Relaxed point defects in CsAuSiSe3 (C2/m)

Each is one defect in a periodic cell, named by the atoms that it adds and removes. Nearby atoms may have rearranged, and its site needn't be the most stable one. Unless it was free, the lattice is the bulk crystal's, which may come from another functional.

One Se vacancy (Au8Cs8Se23Si8, charge +2), relaxed in r2SCAN+rVV10:
47
Lattice="2.8024 7.5202 -7.4496 2.8024 -7.5202 -7.4496 -10.5918 0 -7.4334" pbc="T T T"
Si -0.877 -0.074 -17.771
Se -5.336 3.512 -17.589
Se -1.844 -2.03 -17.199
Se 1.359 -0.046 -17.156
Se -1.891 1.879 -17.25
Se -5.239 -3.807 -17.07
Cs -4.899 -0.104 -16.559
Au -1.101 1.84 -14.955
Au -1.067 -1.964 -14.909
Au -7.751 -1.63 -14.9
Au -7.729 5.398 -14.879
Cs 2.797 -0.266 -13.295
Cs -3.689 -3.814 -13.009
Cs -3.732 3.73 -13.017
Se -6.839 -1.58 -12.651
Se -6.922 1.88 -12.746
Se -0.241 1.882 -12.695
Se -0.301 -2.023 -12.614
Se -3.498 -0.023 -12.618
Se -7.065 5.697 -12.577
Si -8.22 -3.225 -12.248
Si -1.251 -0.048 -12.07
Si -7.97 3.725 -11.953
Si 2.94 3.633 -10.354
Si -3.714 -0.045 -10.295
Si 3.084 -3.795 -10.036
Se 2.003 1.682 -9.882
Se -1.467 -0.041 -9.753
Se -4.688 -2.006 -9.713
Se 2.013 -1.835 -9.713
Se -4.69 1.894 -9.676
Se 2.082 5.602 -9.724
Cs -1.261 -3.806 -9.393
Cs -1.217 3.714 -9.388
Cs -7.81 -0.06 -9.098
Se 2.224 -5.626 -8.924
Au 2.86 1.957 -7.603
Au -3.841 -1.956 -7.443
Au -3.826 1.864 -7.41
Au 1.778 -4.497 -6.827
Cs -0.11 0.181 -6.23
Se 0.1 -3.348 -5.313
Se -3.033 -1.992 -5.162
Se -6.243 -0.07 -5.19
Se -3.033 1.928 -5.112
Se 0.345 3.489 -4.88
Si -4.012 -0.03 -4.566

One Se vacancy (Au8Cs8Se23Si8, charge -2), loosely relaxed in r2SCAN+rVV10:
47
Lattice="2.8024 7.5202 -7.4496 2.8024 -7.5202 -7.4496 -10.5918 0 -7.4334" pbc="T T T"
Si -0.949 -0.031 -17.808
Se -1.972 1.904 -17.281
Se -1.912 -1.992 -17.213
Se 1.292 -0.003 -17.235
Se -5.416 -3.742 -17.086
Cs -5.16 0.103 -16.701
Se -5.409 3.757 -16.525
Au -1.138 1.878 -14.998
Au -1.083 -1.951 -14.939
Au -7.808 -4.75 -14.759
Au -7.783 -1.724 -14.84
Cs -4.01 -3.799 -13.223
Cs -3.946 3.725 -13.216
Cs 3.02 0.104 -13.057
Se -0.241 -1.932 -12.672
Se -3.505 -0.064 -12.683
Se -0.272 1.943 -12.729
Se -6.954 -1.797 -12.58
Si -7.597 -4.142 -12.498
Se -7.045 1.851 -12.531
Se -7.022 5.78 -12.537
Si -1.264 0.005 -12.114
Si -8 3.813 -11.956
Si -3.734 -0.046 -10.362
Si 2.909 -3.802 -10.2
Si 3.219 3.715 -10.124
Se -4.729 -1.982 -9.768
Se -1.488 0.01 -9.797
Se -4.731 1.901 -9.779
Se 1.99 -5.761 -9.669
Se 1.998 -1.785 -9.711
Se 1.99 1.807 -9.69
Se 1.986 5.616 -9.682
Cs -1.12 3.735 -9.372
Cs -8.007 -0.071 -9.272
Cs -1.106 -3.752 -9.232
Au -3.891 -1.92 -7.499
Au -3.911 1.911 -7.503
Au 2.7 1.741 -7.373
Au 2.759 5.632 -7.387
Cs 0.169 -0.061 -5.397
Se -3.075 -1.937 -5.217
Se -6.332 -0.056 -5.233
Se -3.107 1.962 -5.219
Se 0.37 3.788 -5.102
Se 0.569 -3.837 -4.99
Si -4.082 0.005 -4.653

One Se vacancy (Au8Cs8Se23Si8, charge -1, atomic moments summing to 0.5 μB), loosely relaxed in r2SCAN+rVV10:
47
Lattice="2.8024 7.5202 -7.4496 2.8024 -7.5202 -7.4496 -10.5918 0 -7.4334" pbc="T T T"
Si -0.942 -0.051 -17.809
Se -1.951 1.897 -17.281
Se -1.917 -2 -17.214
Se 1.295 -0.019 -17.222
Se -5.352 -3.769 -17.065
Se -5.313 3.632 -17.103
Cs -5.09 -0.002 -16.598
Au -1.134 1.892 -14.994
Au -1.097 -1.958 -14.938
Au -7.8 -1.715 -14.823
Au -7.775 5.573 -14.802
Au -7.78 -4.788 -14.614
Cs -3.949 3.731 -13.351
Cs -4.013 -3.777 -13.168
Cs 2.974 0.048 -13.053
Se -0.267 -1.952 -12.665
Se -3.519 -0.028 -12.668
Se -0.295 1.938 -12.72
Se -6.996 1.858 -12.558
Se -7.058 -1.702 -12.516
Se -7 5.765 -12.517
Si -7.849 -3.892 -12.437
Si -1.274 -0.007 -12.106
Si -7.967 3.799 -11.935
Si -3.733 -0.031 -10.344
Si 3.112 3.693 -10.258
Si 2.975 -3.805 -10.161
Se -4.708 -1.985 -9.754
Se -1.487 -0.006 -9.788
Se -4.722 1.913 -9.75
Se 2.026 -1.8 -9.7
Se 1.985 1.78 -9.705
Se 2.038 5.617 -9.65
Se 2.068 -5.738 -9.482
Cs -1.148 3.739 -9.395
Cs -1.103 -3.763 -9.26
Cs -7.943 -0.087 -9.226
Au -3.874 -1.929 -7.486
Au -3.897 1.919 -7.476
Au 2.753 1.791 -7.403
Cs 0.127 -0.004 -5.416
Se -3.065 -1.934 -5.205
Se -6.327 -0.042 -5.232
Se -3.102 1.964 -5.186
Se 0.363 -3.771 -5.124
Se 0.39 3.747 -5.051
Si -4.078 0.002 -4.64

One Cs vacancy (Au8Cs7Se24Si8, charge -1), relaxed in r2SCAN+rVV10:
47
Lattice="2.8024 7.5202 -7.4496 2.8024 -7.5202 -7.4496 -10.5918 0 -7.4334" pbc="T T T"
Si -0.936 0 -17.752
Se -5.415 -3.693 -17.176
Se -1.913 -1.947 -17.173
Se 1.32 0 -17.185
Se -1.897 1.954 -17.178
Se -5.412 3.701 -17.176
Au -1.071 -1.896 -14.905
Au -1.064 1.904 -14.907
Au -7.77 5.628 -14.912
Cs -3.824 -3.72 -13.146
Cs -3.826 3.703 -13.147
Cs 3.133 -0.01 -12.65
Se -6.924 -5.672 -12.649
Se -0.236 -1.93 -12.631
Se -6.995 -1.796 -12.61
Se -3.483 0.005 -12.623
Se -6.993 1.798 -12.61
Se -0.242 1.939 -12.628
Se -6.925 5.675 -12.646
Si -7.961 -3.761 -12.033
Si -1.244 0.002 -12.038
Si -7.96 3.761 -12.033
Si 2.947 -3.758 -10.322
Si -3.725 -0.003 -10.315
Si 2.947 3.75 -10.318
Se 1.981 -5.726 -9.753
Se 1.984 5.717 -9.751
Se -4.728 -1.948 -9.734
Se 1.894 -1.86 -9.7
Se -1.491 0.011 -9.717
Se 1.894 1.849 -9.698
Se -4.724 1.94 -9.729
Cs -1.205 -3.79 -9.289
Cs -7.914 0.004 -9.312
Cs -1.215 3.8 -9.311
Au 2.814 -5.633 -7.479
Au -3.902 -1.912 -7.459
Au 2.798 -1.85 -7.462
Au 2.791 1.846 -7.457
Au -3.889 1.911 -7.457
Cs 0.109 -0.008 -5.621
Se 0.389 -3.779 -5.188
Se -3.067 -1.94 -5.19
Se -6.297 -0.007 -5.181
Se -3.069 1.951 -5.182
Se 0.39 3.774 -5.191
Si -4.064 0.003 -4.594

One Si vacancy (Au8Cs8Se24Si7, charge -4), loosely relaxed in r2SCAN+rVV10:
47
Lattice="2.8024 7.5202 -7.4496 2.8024 -7.5202 -7.4496 -10.5918 0 -7.4334" pbc="T T T"
Se -2.255 -2.267 -17.161
Se 1.367 -0.027 -17.17
Se -5.348 -3.654 -17.094
Se -2.217 2.264 -17.132
Se -5.361 3.716 -17.118
Cs -4.786 0.035 -16.494
Au -1.292 -2.164 -14.984
Au -7.792 -5.698 -14.871
Au -1.267 2.155 -14.95
Au -7.759 5.688 -14.864
Au -7.788 1.866 -14.825
Cs 2.758 -0.022 -13.324
Cs -3.75 -3.923 -12.889
Cs -3.739 3.926 -12.896
Se -0.279 -1.979 -12.746
Se -3.465 0.001 -12.686
Se -0.268 1.957 -12.704
Se -6.95 -5.729 -12.597
Se -6.959 -1.831 -12.576
Se -6.928 5.757 -12.589
Se -6.943 1.868 -12.547
Si -1.221 -0.015 -12.143
Si -7.932 -3.794 -11.975
Si -7.921 3.831 -11.948
Si -3.648 -0.001 -10.333
Si 2.982 3.767 -10.257
Si 2.976 -3.784 -10.238
Se -4.584 -1.993 -9.795
Se -1.372 -0.029 -9.818
Se -4.537 2.012 -9.792
Se 1.944 -5.729 -9.705
Se 1.895 -1.865 -9.674
Se 1.962 1.825 -9.669
Se 1.961 5.699 -9.691
Cs -1.362 -3.949 -9.479
Cs -1.327 3.909 -9.46
Cs -7.54 0.04 -8.952
Au -3.806 -2.008 -7.482
Au -3.79 1.991 -7.47
Au 2.775 -1.852 -7.415
Se -6.188 0.009 -5.627
Cs 0.024 -0.007 -5.525
Se -3.063 -1.915 -5.172
Se -3.056 1.898 -5.16
Se 0.412 -3.783 -5.13
Se 0.426 3.778 -5.115
Si -4.24 -0.009 -4.5

One Si vacancy (Au8Cs8Se24Si7, charge -3, atomic moments summing to 0.6 μB), loosely relaxed in r2SCAN+rVV10:
47
Lattice="2.8024 7.5202 -7.4496 2.8024 -7.5202 -7.4496 -10.5918 0 -7.4334" pbc="T T T"
Se 1.059 0.01 -17.265
Se -1.493 1.747 -17.244
Se -5.364 -3.61 -17.068
Se -2.258 -2.417 -17.148
Se -5.372 3.85 -17.121
Cs -4.589 0.097 -16.551
Au -1.276 -2.177 -14.988
Au -1.016 1.987 -14.921
Au -7.789 -5.645 -14.833
Au -7.757 1.867 -14.798
Au -7.793 5.716 -14.829
Cs -3.762 -3.892 -13.033
Cs 2.847 0.042 -13.044
Cs -3.747 3.904 -12.889
Se -0.205 -1.933 -12.788
Se -3.467 -0.106 -12.69
Se -6.999 -1.723 -12.585
Se -0.343 1.991 -12.572
Se -6.936 5.796 -12.567
Se -6.977 -5.62 -12.546
Se -6.943 1.909 -12.517
Si -1.229 -0.042 -12.114
Si -7.975 -3.676 -11.992
Si -7.931 3.868 -11.924
Si -3.683 -0.133 -10.347
Si 2.972 -3.748 -10.227
Si 2.963 3.789 -10.233
Se -4.608 -2.127 -9.783
Se -1.422 -0.113 -9.792
Se -4.573 1.878 -9.821
Se 1.974 -5.712 -9.674
Se 1.907 -1.812 -9.691
Se 1.924 5.707 -9.656
Se 2.019 1.822 -9.649
Cs -1.209 -3.848 -9.484
Cs -1.36 3.881 -9.406
Cs -7.649 0.076 -9.079
Au -3.837 -2.025 -7.473
Au -3.83 1.927 -7.508
Au 2.767 -1.737 -7.431
Se -6.313 0.016 -5.765
Cs -0.05 0.039 -5.541
Se -3.159 1.913 -5.178
Se 0.364 -3.71 -5.108
Se -3.163 -1.884 -5.144
Se 0.418 3.8 -5.099
Si -4.39 0.023 -4.624

One Au vacancy (Au7Cs8Se24Si8, charge -1), relaxed in r2SCAN+rVV10:
47
Lattice="2.8024 7.5202 -7.4496 2.8024 -7.5202 -7.4496 -10.5918 0 -7.4334" pbc="T T T"
Si -0.925 0.005 -17.741
Se -1.915 -1.948 -17.167
Se 1.318 0.012 -17.175
Se -5.388 3.78 -17.19
Se -5.384 -3.74 -17.139
Se -1.903 1.951 -17.14
Cs -5.11 0.049 -16.868
Au -1.103 -1.904 -14.888
Au -7.784 -1.796 -14.884
Au -1.053 1.906 -14.877
Au -7.785 5.55 -14.88
Cs -3.877 -3.776 -13.058
Cs 3.051 0.079 -13.14
Cs -3.806 3.736 -13.083
Se -6.993 -5.691 -12.793
Se -0.233 -1.927 -12.631
Se -6.997 -1.802 -12.595
Se -3.485 -0.014 -12.622
Se -6.977 1.81 -12.601
Se -0.246 1.948 -12.595
Se -6.933 5.676 -12.619
Si -7.912 -3.839 -12.096
Si -1.246 0.001 -12.03
Si -7.965 3.759 -11.992
Si -3.743 -0.007 -10.306
Si 2.98 3.754 -10.337
Si 2.922 -3.849 -10.24
Se -4.756 -1.937 -9.708
Se 2.011 -1.812 -9.736
Se -1.505 -0.009 -9.714
Se 1.994 1.8 -9.737
Se -4.742 1.938 -9.738
Se 1.949 5.668 -9.706
Se 2.001 -5.706 -9.554
Cs -1.11 -3.76 -9.275
Cs -1.184 3.75 -9.255
Cs -8.035 0.085 -9.188
Au 2.801 1.839 -7.451
Au -3.926 1.908 -7.459
Au -3.897 -1.903 -7.446
Cs 0.125 0.04 -5.466
Se 0.396 -3.745 -5.191
Se -3.069 -1.936 -5.172
Se -6.298 0.004 -5.16
Se -3.08 1.963 -5.195
Se 0.403 3.782 -5.142
Si -4.056 0.015 -4.593

One interstitial Se atom (Au8Cs8Se25Si8, charge -2), loosely relaxed in r2SCAN+rVV10:
49
Lattice="2.8024 7.5202 -7.4496 2.8024 -7.5202 -7.4496 -10.5918 0 -7.4334" pbc="T T T"
Si -0.899 -0.002 -17.7
Se -5.287 3.751 -17.399
Se -1.886 -1.953 -17.134
Se 1.347 0.017 -17.138
Se -1.86 1.961 -17.126
Se -5.356 -3.785 -16.943
Cs -5.02 0.098 -16.843
Au -1.099 -1.931 -14.853
Au -1.049 1.948 -14.844
Au -7.701 1.725 -14.731
Au -7.692 5.776 -14.712
Cs -4.081 -3.776 -13.206
Cs -3.923 3.752 -13.218
Cs 2.845 0.019 -13.136
Se -7.138 -5.848 -12.649
Si -8.164 -3.766 -12.63
Se -0.263 -1.948 -12.59
Se -7.129 -1.689 -12.646
Se -3.498 -0.029 -12.581
Se -0.296 1.958 -12.542
Se -6.92 1.839 -12.437
Se -6.919 5.667 -12.416
Si -1.259 -0.01 -11.998
Si -8 3.748 -11.841
Si -3.709 -0.009 -10.262
Si 3.059 3.749 -10.19
Se 2.262 -1.517 -9.961
Si 2.924 -3.775 -9.848
Se -4.672 -1.975 -9.699
Se -1.468 -0.003 -9.68
Se -4.694 1.942 -9.696
Se 2.005 1.843 -9.556
Se 2.012 5.647 -9.534
Cs -1.129 -3.747 -9.402
Cs -7.839 -0.116 -9.403
Cs -1.088 3.77 -9.14
Au 2.805 -6.369 -7.56
Se 1.862 -3.771 -7.572
Au 2.813 -1.171 -7.558
Au -3.875 -1.942 -7.411
Au -3.905 1.935 -7.416
Cs 0.034 -0.022 -5.699
Se -3.106 -1.934 -5.116
Se -6.313 0.021 -5.122
Se -3.077 1.969 -5.148
Se 0.11 -3.758 -5.038
Se 0.407 3.748 -4.976
Si -4.07 0.028 -4.558
Se -0.558 1.492 -2.516

One interstitial Se atom (Au8Cs8Se25Si8, charge -1, atomic moments summing to 0.6 μB), loosely relaxed in r2SCAN+rVV10:
49
Lattice="2.8024 7.5202 -7.4496 2.8024 -7.5202 -7.4496 -10.5918 0 -7.4334" pbc="T T T"
Si -0.906 -0.002 -17.713
Se -5.309 3.752 -17.389
Se -1.89 -1.957 -17.144
Se 1.337 0.013 -17.144
Se -1.862 1.962 -17.14
Se -5.319 -3.775 -17.017
Cs -5.006 0.062 -16.796
Au -1.113 -1.94 -14.858
Au -1.056 1.944 -14.858
Au -7.739 1.714 -14.778
Au -7.728 5.793 -14.761
Cs -4.013 -3.772 -13.106
Cs 2.784 -0.006 -13.1
Cs -3.84 3.752 -13.104
Se -7.162 -5.886 -12.608
Se -0.3 -1.965 -12.585
Se -7.147 -1.654 -12.603
Se -3.512 -0.021 -12.591
Se -0.299 1.951 -12.558
Si -8.109 -3.767 -12.461
Se -6.917 1.829 -12.5
Se -6.915 5.681 -12.479
Si -1.275 -0.011 -12.005
Si -7.971 3.751 -11.899
Si -3.72 -0.008 -10.272
Si 3.027 3.751 -10.233
Si 2.984 -3.769 -9.967
Se 2.214 -1.557 -9.928
Se -4.683 -1.974 -9.709
Se -1.481 -0.006 -9.686
Se -4.703 1.945 -9.703
Se 1.988 1.829 -9.607
Se 1.995 5.669 -9.588
Cs -7.828 -0.07 -9.353
Cs -1.059 -3.754 -9.297
Cs -1.139 3.765 -9.198
Au 2.747 -6.325 -7.531
Se 2.176 -3.765 -7.545
Au 2.763 -1.209 -7.524
Au -3.882 -1.943 -7.425
Au -3.92 1.937 -7.418
Cs -0.017 -0.004 -5.652
Se 0.157 -3.761 -5.087
Se -3.109 -1.942 -5.13
Se -6.32 0.013 -5.135
Se -3.103 1.972 -5.146
Se 0.411 3.751 -4.996
Si -4.079 0.018 -4.565
Se -0.613 1.547 -2.484

One interstitial Cs atom (Au8Cs9Se24Si8, charge +1), loosely relaxed in r2SCAN+rVV10:
49
Lattice="2.8024 7.5202 -7.4496 2.8024 -7.5202 -7.4496 -10.5918 0 -7.4334" pbc="T T T"
Si -0.948 0.042 -17.708
Se -5.524 -3.758 -17.163
Se -1.856 -1.968 -17.201
Se 1.292 0.216 -17.133
Se -2.105 1.847 -16.984
Se -5.286 3.765 -16.972
Cs -5.153 -0.029 -16.633
Au -1.004 -1.828 -14.939
Au -7.815 -5.602 -14.783
Au -7.794 -1.929 -14.78
Au -7.787 1.836 -14.76
Au -1.157 1.849 -14.763
Au -7.783 5.689 -14.759
Cs -4.121 -3.79 -14.164
Cs -3.838 3.755 -13.036
Cs 3.022 0.035 -12.855
Se -0.026 -1.821 -12.734
Se -3.452 -0.228 -12.569
Se -6.873 -5.703 -12.539
Se -6.854 -1.835 -12.534
Se -6.981 1.812 -12.489
Se -0.324 1.98 -12.486
Se -6.986 5.714 -12.485
Si -1.211 -0.042 -11.994
Si -8.012 3.761 -12.005
Si -7.813 -3.765 -11.84
Cs -2.369 -3.759 -11.034
Si 2.833 -3.761 -10.275
Si -3.753 -0.055 -10.256
Si 3.049 3.758 -10.076
Se -1.512 -0.204 -9.683
Se -4.657 1.955 -9.748
Se 1.853 -5.688 -9.604
Se 1.87 -1.829 -9.597
Se 2.014 1.809 -9.603
Se 2.017 5.707 -9.601
Se -4.909 -1.863 -9.531
Cs -7.961 0.032 -9.2
Cs -1.141 3.768 -9.182
Cs -0.856 -3.737 -7.913
Au -3.79 1.82 -7.491
Au -3.971 -1.851 -7.307
Cs 0.229 -0.04 -5.402
Se -2.825 1.831 -5.28
Se -6.249 0.201 -5.123
Se 0.332 3.752 -5.137
Se -3.116 -1.973 -5.038
Se 0.539 -3.764 -4.918
Si -4.008 0.045 -4.544

One interstitial Si atom (Au8Cs8Se24Si9, charge +4), loosely relaxed in r2SCAN+rVV10:
49
Lattice="2.8024 7.5202 -7.4496 2.8024 -7.5202 -7.4496 -10.5918 0 -7.4334" pbc="T T T"
Si -0.9 -0.013 -17.628
Se -5.428 -3.746 -17.287
Se -5.355 3.614 -17.257
Se -1.951 1.941 -17.23
Se 1.354 0.033 -17.111
Cs -5.054 -0.03 -16.788
Se -1.838 -1.808 -16.578
Au -7.603 -5.535 -15.01
Au -7.726 5.396 -14.982
Au -1.211 2.063 -14.925
Au -7.682 -1.67 -14.701
Au -0.851 -0.787 -14.549
Cs 3.152 0.166 -13.677
Cs -3.689 -3.904 -13.387
Cs -3.961 3.7 -13.175
Se -6.756 -5.678 -12.754
Se -7.14 1.804 -12.757
Se -6.968 5.728 -12.704
Se -3.513 -0.223 -12.648
Se -0.428 2.276 -12.643
Se -6.756 -1.756 -12.497
Se 0.166 -1.545 -12.348
Si -1.353 0.311 -12.165
Si -8.025 3.82 -12.182
Si -7.756 -3.772 -12.128
Si 3.119 3.735 -10.59
Si 2.987 -3.942 -10.445
Si 0.843 -0.397 -10.399
Si -3.826 -0.267 -10.361
Se 1.724 1.775 -9.854
Se -4.502 1.758 -9.753
Se 1.888 5.385 -9.751
Se 1.931 -5.771 -9.747
Se -4.661 -2.187 -9.689
Se -1.343 0.236 -9.703
Cs -1.415 -3.891 -9.362
Se 1.696 -2.224 -9.267
Cs -7.846 -0.063 -9.228
Cs -1.408 3.928 -9.148
Au 2.637 1.658 -7.596
Au -3.904 -1.939 -7.398
Au -3.832 1.646 -7.434
Cs 0.005 0.036 -5.562
Se 0.592 -3.734 -5.384
Se -3.014 -1.89 -5.156
Se 0.273 3.912 -5.241
Se -3.147 1.974 -5.149
Se -6.327 -0.185 -5.023
Si -4.075 -0.001 -4.538

One interstitial Si atom (Au8Cs8Se24Si9, charge +3, atomic moments summing to 0.6 μB), loosely relaxed in r2SCAN+rVV10:
49
Lattice="2.8024 7.5202 -7.4496 2.8024 -7.5202 -7.4496 -10.5918 0 -7.4334" pbc="T T T"
Si -0.972 -0.059 -17.788
Se 1.267 -0.007 -17.211
Se -2.026 1.847 -17.204
Se -5.466 -3.655 -17.108
Se -1.919 -1.991 -17.054
Se -5.347 3.7 -17.146
Cs -5.133 0.009 -16.799
Au -1.108 1.753 -14.972
Au -7.698 -5.545 -14.923
Au -0.929 -1.719 -14.856
Au -7.676 5.549 -14.852
Au -7.809 1.79 -14.766
Au -7.785 -1.721 -14.705
Cs 2.951 0.078 -13.837
Cs -3.775 -3.83 -13.302
Cs -3.82 3.737 -13.203
Se -6.857 -5.659 -12.666
Se -3.535 -0.045 -12.722
Se -0.197 2.035 -12.742
Se -6.893 5.753 -12.574
Se -0.286 -1.837 -12.505
Se -6.882 -1.746 -12.488
Se -7.053 1.862 -12.481
Si -1.329 0.191 -12.198
Si -7.861 -3.753 -12.025
Si -7.974 3.875 -11.988
Si 1.041 -0.26 -10.697
Si -3.735 -0.178 -10.417
Si 3.063 3.78 -10.364
Si 2.954 -3.846 -10.335
Se -4.596 -2.107 -9.764
Se -1.25 0.211 -9.816
Se -4.447 1.835 -9.781
Se 1.934 -5.735 -9.71
Se 1.993 5.617 -9.652
Se 1.843 1.904 -9.554
Cs -1.434 -3.916 -9.351
Cs -1.282 3.901 -9.372
Se 1.627 -2.139 -9.328
Cs -7.783 0.009 -9.13
Au -3.841 -1.852 -7.475
Au -3.789 1.795 -7.465
Cs 0.06 0.06 -5.486
Se 0.474 -3.789 -5.187
Se -3.022 -1.888 -5.207
Se -6.317 -0.071 -5.195
Se -3.117 2.001 -5.16
Se 0.348 3.97 -5.139
Si -4.079 0.02 -4.624

One interstitial Au atom (Au9Cs8Se24Si8, charge +3), relaxed in r2SCAN+rVV10:
49
Lattice="2.8024 7.5202 -7.4496 2.8024 -7.5202 -7.4496 -10.5918 0 -7.4334" pbc="T T T"
Si -0.846 0.011 -17.637
Se -5.382 -3.673 -17.26
Se -5.371 3.671 -17.265
Se 1.415 0.027 -17.179
Se -1.801 -1.911 -16.903
Cs -4.973 0.003 -16.946
Se -1.824 1.919 -16.901
Au -7.664 -5.384 -15.019
Au -7.615 5.374 -14.992
Au -7.703 -1.52 -14.88
Au -7.707 1.511 -14.868
Au -0.831 -1.556 -14.699
Au -0.831 1.51 -14.715
Cs 3.236 -0.026 -13.978
Cs -3.783 -3.733 -13.189
Cs -3.755 3.704 -13.204
Se -6.814 -5.648 -12.764
Se -6.781 5.642 -12.733
Se -7.007 -1.746 -12.583
Se -3.578 -0.016 -12.574
Se -6.984 1.738 -12.579
Se -0.129 -1.806 -12.383
Se -0.112 1.769 -12.405
Si -7.907 -3.789 -12.14
Si -7.885 3.78 -12.13
Si -1.477 -0.012 -11.784
Au 1.298 -0.013 -11.152
Si 3.035 -3.721 -10.484
Si 3.037 3.705 -10.459
Si -3.992 0.004 -10.231
Se 1.893 -5.505 -9.774
Se -4.921 -1.966 -9.695
Se -4.902 1.99 -9.72
Se 1.919 5.499 -9.738
Se 1.84 -1.882 -9.586
Se 1.839 1.857 -9.578
Se -1.761 0.007 -9.53
Cs -1.384 3.767 -9.255
Cs -1.391 -3.736 -9.19
Cs -7.995 0.017 -9.206
Au -4.018 1.864 -7.464
Au -4.03 -1.818 -7.442
Cs 0.018 -0.003 -5.511
Se 0.421 -3.909 -5.287
Se 0.449 3.888 -5.309
Se -3.103 -1.939 -5.211
Se -3.117 1.978 -5.225
Se -6.337 -0.001 -5.043
Si -4.068 0.014 -4.607

One interstitial Au atom (Au9Cs8Se24Si8, charge +1), relaxed in r2SCAN+rVV10:
49
Lattice="2.8024 7.5202 -7.4496 2.8024 -7.5202 -7.4496 -10.5918 0 -7.4334" pbc="T T T"
Si -0.976 0.015 -17.795
Se -5.367 -3.691 -17.199
Se -1.992 -1.915 -17.19
Se 1.261 0.022 -17.19
Se -1.996 1.939 -17.186
Se -5.372 3.686 -17.192
Cs -5.022 0.012 -16.476
Au -7.718 -5.737 -14.955
Au -7.729 5.698 -14.955
Au -1.147 -1.817 -14.915
Au -1.144 1.862 -14.914
Cs 2.848 -0.005 -13.414
Cs -3.763 -3.778 -13.148
Cs -3.761 3.8 -13.106
Se -6.924 -5.753 -12.669
Se -0.251 -1.917 -12.663
Se -0.255 1.963 -12.66
Se -6.939 5.758 -12.667
Se -6.884 -1.851 -12.62
Se -3.48 0.012 -12.636
Se -6.882 1.857 -12.639
Si -7.881 -3.806 -12.072
Si -1.24 0.021 -12.055
Si -7.884 3.803 -12.077
Si 3.057 -3.979 -10.408
Si 3.049 3.913 -10.408
Si -3.731 0.016 -10.323
Se 2.076 -5.9 -9.813
Au 2.014 -0.056 -9.809
Se 2.041 5.816 -9.805
Se -4.729 -1.927 -9.741
Se -1.484 0.022 -9.736
Se -4.732 1.952 -9.727
Se 1.638 2.299 -9.551
Cs -1.513 -3.85 -9.455
Se 1.632 -2.405 -9.515
Cs -1.475 3.883 -9.417
Cs -7.818 -0.005 -9.299
Au -3.912 -1.84 -7.462
Au -3.891 1.868 -7.456
Au 2.77 -2.236 -7.38
Au 2.75 2.183 -7.399
Cs 0.107 -0.024 -5.798
Se 0.459 -3.809 -5.228
Se -3.066 -1.926 -5.194
Se -6.294 0.021 -5.202
Se -3.045 1.955 -5.188
Se 0.453 3.771 -5.226
Si -4.057 0.018 -4.608

One interstitial Au atom (Au9Cs8Se24Si8, charge +2, atomic moments summing to 0.8 μB), relaxed in r2SCAN+rVV10:
49
Lattice="2.8024 7.5202 -7.4496 2.8024 -7.5202 -7.4496 -10.5918 0 -7.4334" pbc="T T T"
Si -0.891 0 -17.693
Se -5.384 -3.689 -17.218
Se 1.362 0.01 -17.186
Se -5.37 3.703 -17.22
Se -1.866 -1.924 -17.009
Cs -5.058 0.008 -16.967
Se -1.872 1.915 -16.993
Au -7.663 -5.447 -14.985
Au -7.631 5.447 -14.968
Au -7.724 -1.632 -14.854
Au -0.939 -1.657 -14.776
Au -7.715 1.627 -14.841
Au -0.922 1.614 -14.774
Cs 3.152 -0.019 -13.966
Cs -3.766 -3.725 -13.141
Cs -3.75 3.708 -13.143
Se -6.828 -5.637 -12.721
Se -6.811 5.644 -12.699
Se -6.984 -1.742 -12.563
Se -3.554 -0.007 -12.569
Se -6.967 1.747 -12.554
Se -0.197 -1.862 -12.468
Se -0.168 1.827 -12.47
Si -7.906 -3.764 -12.091
Si -7.893 3.766 -12.085
Si -1.403 -0.011 -11.842
Au 1.329 -0.008 -11.152
Si 3.018 -3.763 -10.424
Si 3.023 3.757 -10.403
Si -3.921 0 -10.24
Se 1.956 -5.627 -9.768
Se -4.868 -1.965 -9.69
Se -4.855 1.974 -9.696
Se 1.97 5.623 -9.744
Se 1.835 -1.938 -9.58
Se -1.687 -0.002 -9.571
Se 1.844 1.926 -9.567
Cs -1.351 3.785 -9.273
Cs -1.361 -3.773 -9.241
Cs -7.949 0.015 -9.213
Au -3.991 -1.855 -7.434
Au -3.978 1.88 -7.44
Cs 0.037 -0.004 -5.576
Se 0.447 3.861 -5.26
Se 0.43 -3.879 -5.24
Se -3.086 -1.947 -5.193
Se -3.093 1.968 -5.192
Se -6.32 -0.002 -5.103
Si -4.062 0.007 -4.609

Se in place of one Cs atom (Au8Cs7Se25Si8, charge +1), loosely relaxed in r2SCAN+rVV10:
48
Lattice="2.8024 7.5202 -7.4496 2.8024 -7.5202 -7.4496 -10.5918 0 -7.4334" pbc="T T T"
Si -1.257 -0.078 -17.776
Se -5.237 -3.625 -17.248
Se -5.429 3.894 -17.184
Se -2.146 -2.196 -17.122
Se 0.905 -0.001 -17.075
Se -2.806 1.295 -16.881
Se -4.338 -1.296 -16.734
Au -7.639 -5.416 -14.921
Au -1.156 -2.073 -14.899
Au -7.597 -1.61 -14.885
Au -1.392 1.486 -14.915
Cs -3.853 3.627 -13.355
Cs -3.876 -3.672 -13.12
Cs 3.175 0.16 -12.857
Se -0.183 1.89 -12.842
Se -6.846 5.748 -12.771
Se -0.192 -1.971 -12.687
Se -6.94 -5.537 -12.62
Se -6.931 -1.653 -12.563
Se -3.436 -0.04 -12.585
Se -7.023 1.832 -12.643
Si -7.899 3.851 -12.24
Si -1.175 -0.003 -12.1
Si -7.949 -3.601 -12.036
Si 3.029 -3.511 -10.38
Si 2.94 3.906 -10.365
Si -3.588 -0.091 -10.275
Se 2.222 -5.521 -9.787
Se -1.334 -0.019 -9.77
Se 1.958 1.957 -9.79
Se 1.913 5.848 -9.79
Se -4.582 -2.037 -9.668
Se 2.189 -1.556 -9.731
Se -4.585 1.854 -9.666
Cs -7.789 0.003 -9.226
Cs -1.11 3.727 -9.165
Cs -1.043 -3.701 -9.068
Au 2.814 5.708 -7.562
Au 2.796 1.875 -7.519
Au -3.913 -1.849 -7.356
Au -3.916 1.86 -7.34
Cs 0.008 0.104 -5.625
Se 0.414 -3.605 -5.233
Se 0.43 3.958 -5.242
Se -6.519 -0.007 -5.134
Se -3.266 -1.941 -5.031
Se -3.279 1.951 -4.998
Si -4.276 -0.005 -4.496
